Relaxed structures: Fm-3m Al(111) on C2/m TaTe2(20-1)

16 cells of Al(111) on 3 of TaTe2(20-1), with [1-10] along [010]; the film is strained by −0.7% and −2.1% in the plane and +1.3% along its normal. The learned potential PET-MAD placed the film on the substrate, for up to three pairs of terminations. DFT then relaxed up to 6 Å on each side of the interface, with the rest of the substrate held and the rest of the film rigid, and the same atoms of each slab alone.

The interface (Al96Ta18Te36), relaxed in r2SCAN+rVV10:
150
Lattice="-11.0127 0 0 -5.5064 -9.6761 0 0 0 38.4" pbc="T T F"
Te -11.021 -4.197 6.704
Te -7.35 -4.197 6.704
Te -3.679 -4.197 6.704
Te -9.184 -1.117 6.663
Te -5.513 -1.117 6.663
Te -1.843 -1.117 6.663
Te -12.858 -7.528 7.163
Te -9.187 -7.528 7.163
Te -5.516 -7.528 7.163
Ta -9.187 -3.215 8.63
Ta -5.516 -3.215 8.63
Ta -1.845 -3.215 8.63
Ta -11.017 -0.436 8.576
Ta -7.346 -0.436 8.576
Ta -3.675 -0.436 8.576
Ta -11.021 -5.979 8.692
Ta -7.35 -5.979 8.692
Ta -3.679 -5.979 8.692
Te -14.694 -8.559 10.071
Te -11.023 -8.559 10.071
Te -7.353 -8.559 10.071
Te -11.018 -2.242 10.547
Te -7.347 -2.242 10.547
Te -3.676 -2.242 10.547
Te -12.855 -5.295 10.604
Te -9.184 -5.295 10.604
Te -5.513 -5.295 10.604
Te -12.87 -7.706 13.43
Te -9.249 -7.715 13.416
Te -9.139 -1.098 13.433
Te -5.452 -7.684 13.519
Te -5.566 -1.113 13.465
Te -1.808 -1.007 13.667
Te -7.367 -4.397 13.946
Te -11.028 -4.398 13.989
Te -3.669 -4.419 14.065
Ta -11.075 -6.969 15.345
Ta -7.426 -6.966 15.291
Ta -14.586 -6.987 15.432
Ta -3.931 -0.084 15.426
Ta -5.563 -2.852 15.493
Ta -1.804 -2.865 15.536
Ta -9.151 -2.836 15.474
Ta -10.688 -0.102 15.467
Ta -7.406 -0.069 15.456
Te -9.188 -5.418 16.866
Te -5.561 -5.441 16.886
Te -12.788 -5.421 16.993
Te -7.355 -8.787 17.195
Te -11.038 -8.698 17.389
Te -10.981 -2.153 17.425
Te -7.355 -2.171 17.426
Te -3.707 -2.148 17.405
Te -14.653 -8.695 17.501
Al -6.274 -5.643 19.705
Al -9.099 -5.638 19.785
Al -11.912 -5.632 19.906
Al -7.713 -8.033 20.146
Al -10.462 -8.022 20.225
Al -4.984 -8.05 20.32
Al -3.6 -5.653 20.326
Al -10.462 -3.252 20.252
Al -7.713 -3.273 20.251
Al -4.974 -3.24 20.329
Al -3.586 -0.803 20.274
Al -13.22 -8.052 20.359
Al -2.202 -3.227 20.354
Al -9.088 -0.816 20.43
Al -6.334 -0.806 20.367
Al -0.835 -0.794 20.355
Al -11.831 -7.233 22.63
Al -9.082 -7.237 22.566
Al -6.344 -7.232 22.614
Al -10.456 -4.851 22.571
Al -7.712 -4.853 22.577
Al -15.973 -9.658 22.699
Al -13.204 -9.667 22.71
Al -10.454 -9.656 22.664
Al -7.714 -9.652 22.658
Al -14.597 -7.244 22.681
Al -13.202 -4.838 22.65
Al -4.973 -4.839 22.657
Al -11.832 -2.423 22.668
Al -9.081 -2.444 22.675
Al -6.337 -2.428 22.67
Al -3.581 -2.408 22.673
Al -14.57 -8.842 24.98
Al -11.817 -8.842 24.98
Al -9.064 -8.842 24.98
Al -6.311 -8.842 24.98
Al -13.194 -6.423 24.98
Al -10.441 -6.423 24.98
Al -7.687 -6.423 24.98
Al -4.934 -6.423 24.98
Al -11.817 -4.004 24.98
Al -9.064 -4.004 24.98
Al -6.311 -4.004 24.98
Al -3.558 -4.004 24.98
Al -10.441 -1.585 24.98
Al -7.687 -1.585 24.98
Al -4.934 -1.585 24.98
Al -2.181 -1.585 24.98
Al -13.194 -8.036 27.307
Al -10.441 -8.036 27.307
Al -7.687 -8.036 27.307
Al -4.934 -8.036 27.307
Al -11.817 -5.617 27.307
Al -9.064 -5.617 27.307
Al -6.311 -5.617 27.307
Al -3.558 -5.617 27.307
Al -10.441 -3.198 27.307
Al -7.687 -3.198 27.307
Al -4.934 -3.198 27.307
Al -2.181 -3.198 27.307
Al -9.064 -0.779 27.307
Al -6.311 -0.779 27.307
Al -3.558 -0.779 27.307
Al -0.805 -0.779 27.307
Al -15.943 -9.64 29.627
Al -13.19 -9.64 29.627
Al -10.437 -9.64 29.627
Al -7.684 -9.64 29.627
Al -14.567 -7.221 29.627
Al -11.813 -7.221 29.627
Al -9.06 -7.221 29.627
Al -6.307 -7.221 29.627
Al -13.19 -4.802 29.627
Al -10.437 -4.802 29.627
Al -7.684 -4.802 29.627
Al -4.93 -4.802 29.627
Al -11.813 -2.383 29.627
Al -9.06 -2.383 29.627
Al -6.307 -2.383 29.627
Al -3.554 -2.383 29.627
Al -14.568 -8.823 31.966
Al -11.814 -8.823 31.966
Al -9.061 -8.823 31.966
Al -6.308 -8.823 31.966
Al -13.191 -6.404 31.966
Al -10.438 -6.404 31.966
Al -7.685 -6.404 31.966
Al -4.932 -6.404 31.966
Al -11.814 -3.985 31.966
Al -9.061 -3.985 31.966
Al -6.308 -3.985 31.966
Al -3.555 -3.985 31.966
Al -10.438 -1.566 31.966
Al -7.685 -1.566 31.966
Al -4.932 -1.566 31.966
Al -2.178 -1.566 31.966

The strained slab of Fm-3m Al(111) alone (Al96), relaxed in r2SCAN+rVV10:
96
Lattice="-11.0127 0 0 -5.5064 -9.6761 0 0 0 25.6" pbc="T T F"
Al -13.229 -7.973 6.935
Al -10.476 -7.973 6.935
Al -7.722 -7.973 6.935
Al -4.969 -7.973 6.935
Al -11.852 -5.554 6.935
Al -9.099 -5.554 6.935
Al -6.346 -5.554 6.935
Al -3.593 -5.554 6.935
Al -10.476 -3.135 6.935
Al -7.722 -3.135 6.935
Al -4.969 -3.135 6.935
Al -2.216 -3.135 6.935
Al -9.099 -0.716 6.935
Al -6.346 -0.716 6.935
Al -3.593 -0.716 6.935
Al -0.84 -0.716 6.935
Al -15.98 -9.569 9.307
Al -13.227 -9.569 9.307
Al -10.474 -9.569 9.307
Al -7.721 -9.569 9.307
Al -14.604 -7.151 9.307
Al -11.85 -7.151 9.307
Al -9.097 -7.151 9.307
Al -6.344 -7.151 9.307
Al -13.227 -4.732 9.307
Al -10.474 -4.732 9.307
Al -7.721 -4.732 9.307
Al -4.967 -4.732 9.307
Al -11.85 -2.312 9.307
Al -9.097 -2.312 9.307
Al -6.344 -2.312 9.307
Al -3.591 -2.312 9.307
Al -14.592 -8.752 11.636
Al -11.839 -8.752 11.636
Al -9.086 -8.752 11.636
Al -6.333 -8.752 11.636
Al -13.215 -6.333 11.636
Al -10.462 -6.333 11.636
Al -7.709 -6.333 11.636
Al -4.956 -6.333 11.636
Al -11.839 -3.913 11.636
Al -9.086 -3.913 11.636
Al -6.333 -3.913 11.636
Al -3.579 -3.913 11.636
Al -10.462 -1.494 11.636
Al -7.709 -1.494 11.636
Al -4.956 -1.494 11.636
Al -2.203 -1.494 11.636
Al -13.215 -7.945 13.962
Al -10.462 -7.945 13.962
Al -7.709 -7.945 13.962
Al -4.956 -7.945 13.962
Al -11.839 -5.526 13.962
Al -9.086 -5.526 13.962
Al -6.333 -5.526 13.962
Al -3.579 -5.526 13.962
Al -10.462 -3.107 13.962
Al -7.709 -3.107 13.962
Al -4.956 -3.107 13.962
Al -2.203 -3.107 13.962
Al -9.086 -0.688 13.962
Al -6.333 -0.688 13.962
Al -3.579 -0.688 13.962
Al -0.826 -0.688 13.962
Al -15.965 -9.549 16.282
Al -13.212 -9.549 16.282
Al -10.458 -9.549 16.282
Al -7.705 -9.549 16.282
Al -14.588 -7.13 16.282
Al -11.835 -7.13 16.282
Al -9.082 -7.13 16.282
Al -6.329 -7.13 16.282
Al -13.212 -4.711 16.282
Al -10.458 -4.711 16.282
Al -7.705 -4.711 16.282
Al -4.952 -4.711 16.282
Al -11.835 -2.292 16.282
Al -9.082 -2.292 16.282
Al -6.329 -2.292 16.282
Al -3.575 -2.292 16.282
Al -14.589 -8.732 18.621
Al -11.836 -8.732 18.621
Al -9.083 -8.732 18.621
Al -6.33 -8.732 18.621
Al -13.213 -6.314 18.621
Al -10.46 -6.314 18.621
Al -7.706 -6.314 18.621
Al -4.953 -6.314 18.621
Al -11.836 -3.894 18.621
Al -9.083 -3.894 18.621
Al -6.33 -3.894 18.621
Al -3.577 -3.894 18.621
Al -10.46 -1.475 18.621
Al -7.706 -1.475 18.621
Al -4.953 -1.475 18.621
Al -2.2 -1.475 18.621
